Relaxed structures: Cd0.125Zn0.875O/Mg0.1875Zn0.8125O on GaN(0001)

Each layer is strained to the substrate's lattice, and an alloy is one quasirandom cell.

A superlattice of the two layers (Cd4Mg6O48Zn38), relaxed in r2SCAN:
96
Lattice="6.364 0 0 -3.182 5.5114 0 0 0 32.138" pbc="T T T"
O 1.695 0.9 0.581
O 4.669 0.9 0.581
O 3.182 3.674 0.642
O 0 3.809 0.6
Zn -1.608 4.623 1.318
Zn 1.608 4.623 1.318
Zn 3.182 1.856 1.381
Cd 0 1.854 1.484
O -1.697 4.698 3.274
O 1.697 4.698 3.274
O 3.182 1.862 3.376
O 0 1.794 3.621
Zn 1.629 0.929 4.146
Zn 4.735 0.929 4.146
Zn 3.182 3.711 4.055
Cd 0 3.827 4.267
O 3.182 3.672 6.044
O 1.605 0.886 6.118
O 4.759 0.886 6.118
O 0 3.663 6.405
Zn 0 1.768 6.839
Zn 3.182 1.844 6.789
Zn -1.646 4.588 6.884
Zn 1.646 4.588 6.884
O 3.182 1.846 8.748
O 0 1.811 8.814
O -1.623 4.586 8.831
O 1.623 4.586 8.831
Zn 0 3.67 9.442
Zn 1.611 0.921 9.48
Zn 4.753 0.921 9.48
Zn 3.182 3.64 9.542
O 1.699 0.885 11.418
O 4.665 0.885 11.418
O 0 3.78 11.404
O 3.182 3.647 11.504
Zn -1.596 4.6 12.138
Zn 1.596 4.6 12.138
Zn 3.182 1.829 12.241
Cd 0 1.835 12.318
O -1.704 4.67 14.098
O 1.704 4.67 14.098
O 3.182 1.829 14.23
O 0 1.761 14.457
Zn 3.182 3.683 14.9
Zn 1.624 0.888 14.993
Zn 4.74 0.888 14.993
Cd 0 3.804 15.074
O 3.182 3.641 16.889
O 1.606 0.889 16.96
O 4.758 0.889 16.96
O 0 3.643 17.21
Mg 0 1.764 17.634
Mg 3.182 1.813 17.612
Zn -1.636 4.584 17.692
Zn 1.636 4.584 17.692
O 0 1.801 19.587
O 3.182 1.852 19.565
O -1.622 4.577 19.645
O 1.622 4.578 19.645
Zn 1.606 0.918 20.288
Zn 4.758 0.918 20.288
Mg 3.182 3.647 20.318
Zn 0 3.653 20.252
O 1.598 0.92 22.244
O 4.766 0.92 22.244
O 0 3.668 22.222
O 3.182 3.662 22.253
Zn 0 1.836 22.918
Zn -1.588 4.588 22.917
Zn 1.588 4.588 22.917
Zn 3.182 1.835 22.955
O 0 1.837 24.875
O 3.182 1.833 24.904
O -1.588 4.592 24.872
O 1.588 4.592 24.872
Zn 1.584 0.911 25.566
Zn 4.779 0.911 25.566
Zn 0 3.676 25.561
Zn 3.182 3.683 25.554
O 1.585 0.93 27.519
O 4.779 0.93 27.519
O 0 3.658 27.516
O 3.182 3.662 27.505
Mg 3.182 1.828 28.145
Mg 0 1.829 28.178
Zn -1.592 4.598 28.177
Zn 1.592 4.598 28.177
O 0 1.846 30.126
O 3.182 1.876 30.083
O -1.613 4.59 30.132
O 1.613 4.59 30.132
Zn 1.615 0.931 30.778
Zn 4.749 0.931 30.778
Zn 0 3.694 30.791
Mg 3.182 3.672 30.821

A superlattice of the two layers (Cd3Mg4O48Zn41), relaxed in r2SCAN:
96
Lattice="6.364 0 0 -3.182 5.5114 0 0 0 32.138" pbc="T T T"
O 0 1.745 0.631
O -1.692 4.658 0.625
O 1.692 4.658 0.625
O 3.182 1.835 0.715
Zn 1.581 0.925 1.396
Zn 4.783 0.925 1.396
Zn 3.182 3.678 1.389
Cd 0 3.698 1.523
O 1.585 0.905 3.378
O 4.779 0.905 3.378
O 3.182 3.671 3.364
O 0 3.662 3.671
Zn 3.182 1.832 4.066
Zn 0 1.776 4.16
Zn -1.639 4.603 4.152
Zn 1.639 4.603 4.152
O 3.182 1.848 6.032
O 0 1.817 6.125
O -1.62 4.595 6.106
O 1.62 4.595 6.106
Zn 0 3.682 6.735
Zn 1.617 0.922 6.778
Zn 4.747 0.923 6.778
Zn 3.182 3.651 6.821
O 1.7 0.89 8.718
O 4.664 0.89 8.718
O 0 3.794 8.696
O 3.182 3.658 8.791
Zn -1.596 4.606 9.444
Zn 1.596 4.606 9.444
Zn 3.182 1.84 9.536
Cd 0 1.85 9.609
O -1.696 4.68 11.407
O 1.695 4.68 11.407
O 3.182 1.849 11.529
O 0 1.776 11.748
Zn 3.182 3.699 12.204
Zn 1.625 0.911 12.288
Zn 4.738 0.911 12.288
Cd 0 3.807 12.405
O 3.182 3.668 14.201
O 1.608 0.883 14.264
O 4.755 0.883 14.264
O 0 3.659 14.545
Zn 0 1.764 14.981
Zn 3.182 1.836 14.955
Zn -1.639 4.588 15.034
Zn 1.639 4.588 15.034
O 0 1.808 16.95
O 3.182 1.85 16.923
O -1.622 4.581 16.985
O 1.622 4.582 16.985
Zn 1.605 0.915 17.636
Zn 4.759 0.915 17.636
Zn 0 3.666 17.599
Mg 3.182 3.653 17.658
O 1.597 0.92 19.598
O 4.767 0.92 19.598
O 0 3.671 19.575
O 3.182 3.665 19.599
Zn 0 1.839 20.275
Zn 3.182 1.837 20.307
Zn -1.59 4.588 20.277
Zn 1.59 4.588 20.277
O 0 1.837 22.238
O -1.591 4.591 22.237
O 1.591 4.591 22.237
O 3.182 1.835 22.261
Zn 1.586 0.911 22.932
Zn 4.778 0.911 22.932
Zn 0 3.677 22.928
Zn 3.182 3.681 22.933
O 1.587 0.926 24.889
O 4.777 0.926 24.889
O 0 3.656 24.886
O 3.182 3.655 24.892
Mg 0 1.826 25.547
Mg 3.182 1.817 25.534
Zn -1.588 4.597 25.556
Zn 1.588 4.597 25.556
O 0 1.838 27.495
O 3.182 1.854 27.479
O -1.602 4.587 27.52
O 1.603 4.587 27.521
Zn 1.605 0.926 28.185
Zn 4.76 0.926 28.185
Zn 0 3.676 28.196
Mg 3.182 3.664 28.184
O 1.605 0.928 30.143
O 4.759 0.928 30.143
O 3.182 3.657 30.13
O 0 3.679 30.163
Zn 0 1.828 30.82
Zn -1.607 4.597 30.822
Zn 1.607 4.597 30.821
Zn 3.182 1.841 30.878
